Relaxed structures from a DFT study of a free-standing (110) film of 6 cation layers cut from tetragonal (P42/nmc) HfO2; indexed on a 3.6 × 3.6 × 5.2 Å cell, with 1 NH3 taken up on each face per 26 Å² cell

They can include metastable forms, forms that only their symmetry keeps from distorting, and reference structures, such as a clean host or a free molecule. Many lattices were held, and may come from another functional. Learned potentials proposed many of the starting structures, and made any amorphous part.

A film (6 H, 12 Hf, 2 N and 24 O atoms), relaxed in r2SCAN+rVV10:
44
Lattice="5.0421 0 0 0 5.1571 0 0 0 33" pbc="T T F"
H 1.96 1.327 7.017
H 1.947 2.883 7.593
H 0.628 1.892 7.849
N 1.656 1.925 7.778
O 4.141 2.369 8.858
O 1.594 4.65 9.191
Hf 2.716 1.194 9.724
Hf 0.186 3.563 10.092
O 4.029 5.102 10.518
O 1.274 1.939 10.979
O 3.746 2.351 11.435
O 0.966 4.325 11.941
Hf 4.843 0.824 12.336
Hf 2.328 3.09 12.757
O 3.495 4.73 13.155
O 1.254 1.5 13.695
O 3.813 1.95 14.027
O 1.578 3.876 14.588
Hf 2.738 0.377 14.971
Hf 0.214 2.63 15.399
O 4.097 4.284 15.783
O 1.288 1.048 16.352
O 3.772 1.504 16.652
O 0.963 3.424 17.221
Hf 4.847 5.078 17.604
Hf 2.323 2.174 18.033
O 3.482 3.832 18.415
O 1.247 0.601 18.977
O 3.806 1.051 19.308
O 1.565 2.978 19.848
Hf 2.733 4.617 20.247
Hf 0.218 1.726 20.667
O 4.095 3.383 21.062
O 1.315 0.199 21.568
O 3.787 0.611 22.024
O 1.031 2.605 22.486
Hf 4.874 4.144 22.911
Hf 2.345 1.356 23.279
O 3.466 3.058 23.812
O 0.92 0.181 24.146
N 3.406 0.63 25.226
H 4.434 0.656 25.15
H 3.108 4.833 25.418
H 3.109 1.236 25.983

A film (6 H, 12 Hf, 2 N and 24 O atoms), relaxed in r2SCAN+rVV10:
44
Lattice="5.0421 0 0 0 5.1571 0 0 0 31.7" pbc="T T F"
H 1.505 2.7 7.017
H 0.455 1.547 7.479
N 1.174 2.174 7.817
O 3.679 2.864 8.269
H 2.507 4.054 8.352
O 1.781 4.692 8.6
Hf 2.708 1.382 9.153
Hf 0.171 3.508 9.403
O 4.264 0.152 9.657
O 1.313 1.979 10.503
O 3.799 2.435 10.794
O 0.942 4.334 11.284
Hf 4.872 0.832 11.668
Hf 2.314 3.105 12.138
O 3.437 4.799 12.433
O 1.225 1.507 13.098
O 3.797 1.988 13.373
O 1.586 3.887 13.956
Hf 2.727 0.409 14.31
Hf 0.2 2.639 14.758
O 4.113 4.322 15.098
O 1.285 1.053 15.717
O 3.755 1.529 15.983
O 0.927 3.417 16.602
Hf 4.84 5.1 16.942
Hf 2.313 2.173 17.39
O 3.455 3.852 17.744
O 1.244 0.593 18.327
O 3.815 1.075 18.602
O 1.603 2.939 19.267
Hf 2.726 4.634 19.562
Hf 0.168 1.75 20.032
O 4.098 3.405 20.417
O 1.241 0.146 20.906
O 3.727 0.603 21.197
O 0.776 2.43 22.044
Hf 4.869 4.23 22.298
Hf 2.332 1.199 22.547
O 3.259 3.047 23.1
H 2.533 3.685 23.348
O 1.361 4.874 23.431
N 3.867 0.408 23.883
H 4.586 1.035 24.221
H 3.535 5.039 24.683

A film (6 H, 12 Hf, 2 N and 24 O atoms), relaxed in r2SCAN+rVV10:
44
Lattice="5.0421 0 0 0 5.1571 0 0 0 32.3" pbc="T T F"
H 1.402 2.712 6.992
H 0.437 1.488 7.461
N 1.133 2.147 7.79
O 3.641 2.906 8.191
H 2.935 3.615 8.214
O 1.726 4.684 8.639
Hf 2.616 1.267 9.131
Hf 0.242 3.556 9.392
O 4.221 0.134 9.649
O 1.285 1.951 10.481
O 3.758 2.411 10.749
O 0.907 4.312 11.279
Hf 4.827 0.834 11.646
Hf 2.301 3.082 12.109
O 3.408 4.784 12.409
O 1.198 1.492 13.072
O 3.771 1.972 13.347
O 1.567 3.869 13.931
Hf 2.7 0.388 14.288
Hf 0.182 2.625 14.73
O 4.09 4.307 15.073
O 1.268 1.043 15.693
O 3.744 1.513 15.971
O 0.917 3.416 16.555
Hf 4.815 5.079 16.922
Hf 2.289 2.171 17.359
O 3.436 3.843 17.722
O 1.208 0.598 18.306
O 3.771 1.055 18.628
O 1.539 2.972 19.177
Hf 2.698 4.618 19.566
Hf 0.184 1.723 19.991
O 4.068 3.388 20.376
O 1.284 0.196 20.894
O 3.754 0.613 21.345
O 0.993 2.601 21.811
Hf 4.84 4.143 22.232
Hf 2.309 1.353 22.601
O 3.429 3.058 23.13
O 0.883 0.178 23.469
N 3.37 0.629 24.549
H 4.398 0.655 24.474
H 3.072 4.831 24.74
H 3.072 1.232 25.308
